Relaxed crystal structures

AgTe2 (P-3m1), relaxed in optB86b-vdW:
{"group": "P-3m1", "cell": {"a": 4.213, "c": 5.165}, "sites": [["Ag", "1a", 0, 0, 0], ["Te", "2d", "1/3", "2/3", 0.2905]]}

BiTe2 (P-3m1), relaxed in optB86b-vdW:
{"group": "P-3m1", "cell": {"a": 4.56, "c": 5.585}, "sites": [["Bi", "1a", 0, 0, 0], ["Te", "2d", "1/3", "2/3", 0.3169]]}

Po2Te (P-3m1), relaxed in optB86b-vdW:
{"group": "P-3m1", "cell": {"a": 4.579, "c": 5.826}, "sites": [["Te", "1a", 0, 0, 0], ["Po", "2d", "1/3", "2/3", 0.3374]]}

PoTe2 (P-3m1), relaxed in optB86b-vdW:
{"group": "P-3m1", "cell": {"a": 4.351, "c": 6.294}, "sites": [["Po", "1a", 0, 0, 0], ["Te", "2d", "1/3", "2/3", 0.3013]]}

TlTe2 (P-3m1), relaxed in optB86b-vdW:
{"group": "P-3m1", "cell": {"a": 4.503, "c": 5.432}, "sites": [["Tl", "1a", 0, 0, 0], ["Te", "2d", "1/3", "2/3", 0.3203]]}

Po2Te (C2), relaxed in optB86b-vdW:
{"group": "C2", "cell": {"a": 7.717, "b": 4.531, "c": 6.168, "beta": 90.44}, "sites": [["Po", "4c", 0.1525, 0, 0.3358], ["Te", "2a", 0, 0.5812, 0]]}

Po2Te (P3112), relaxed in optB86b-vdW:
{"group": "P3_112", "cell": {"a": 7.759, "c": 6.177}, "sites": [["Po", "3a", 0.0993, 0.9007, "1/3"], ["Po", "3a", 0.7664, 0.2336, "1/3"], ["Te", "3a", 0.4274, 0.5726, "1/3"]]}
